Computed properties of ZrFe6Ge4Si2 (P6/mmm)

This crystal was modelled from HfFe6Ge4Si2 (P6/mmm; itself a constructed crystal) by replacing Hf by Zr.

How was it computed?
GPAW relaxed the cell in PBEsol, with GPAW's PBE PAW data sets, plane waves to 550 eV, Gaussian smearing of 0.1 eV. A copy was also relaxed with the hybrid HSE06 (our DFT code) and the machine-learned potential PET-OMat-S.

Computing times, on virtual CPUs of a shared AMD EPYC server
Method | k-points | One run
PBEsol (GPAW) | 8×8×4 | 5.3 min on 8 CPUs
r2SCAN (GPAW) | 8×8×4 | 8.1 min on 8 CPUs
HSE06 (our DFT code) | 8×8×4 | not given
HSE12s (our DFT code) | 8×8×4 | not given
PET-OMat-S | n/a | under 1 s on 1 CPU
PBEsol+DMFT (w2dynamics) | 8×8×4 | not given
One run is the wall time to compute the 13-atom cell from scratch, at fixed geometry with those k-points, plus any analysis of its bands, orbitals and charges, which differs between methods. DMFT's k-points and times are for primitive cells, which can have fewer atoms, and one run covers its bands and all the iterations of its loop.

HSE06 tends to make a metal's bands too wide and its moments too large, so a GGA is often nearer to measurement. The density of states is a broadened average over interpolated bands, and can be 20% or more from the value at the Fermi level itself. Bulk ZrFe6Ge4Si2 was computed with one antiparallel order, which can lower its symmetry. At its relaxed geometry under PBEsol, the parallel order ends about 20 meV per magnetic atom higher, and no other order was tried. A review of the runs doubts the volume per atom, density of states and formation energy from r2SCAN (GPAW), HSE06 (our DFT code) and HSE12s (our DFT code), as this method may have relaxed the cell to another structure than the given one.

Where are the atoms?
The crystal is hexagonal (P6/mmm). Its primitive cell in extended XYZ format, in Å:
13
Lattice="4.9292 0.0001 0 -2.4646 4.2687 0 0 0 7.8824" pbc="T T T"
Si 0 2.846 0
Si 2.465 1.423 0
Fe 2.465 0 1.916
Fe 2.465 0 5.966
Fe 1.232 2.134 1.916
Fe 1.232 2.134 5.966
Fe -1.232 2.134 1.916
Fe -1.232 2.134 5.966
Ge 0 2.846 3.941
Ge 2.465 1.423 3.941
Ge 0 0 2.687
Ge 0 0 5.196
Zr 0 0 0

What is known of its stability?
At 0 K, PET-OMat-S finds no imaginary vibration in a supercell of 52 atoms.

What does the calculation predict?
Formation energy (eV/atom): HSE06 gives −0.193, PET-OMat-S gives −0.358
Volume per atom (Å³): HSE06 gives 14.18, PET-OMat-S gives 13.16
Bulk modulus (GPa): PET-OMat-S gives 132
Density of states within 0.4 eV of E_F (states/eV per atom): HSE06 gives 0.27

r2SCAN in the program GPAW disagrees on the density of states within 0.4 eV of E_F, giving 0.48 states/eV per atom. r2SCAN-L in the program VASP has no result, as it failed a test of convergence. Dynamical mean-field theory (PBEsol+DMFT in w2dynamics; U = 6.6 eV and J = 0.82 eV on Fe d) describes the paramagnet at 600 K. Such results depend on U and J. The paramagnet is a metal whose quasiparticles are damped, so its mass enhancement is rough. It has a mass enhancement of 2.3 and unscreened d moments of up to 0.9 μB.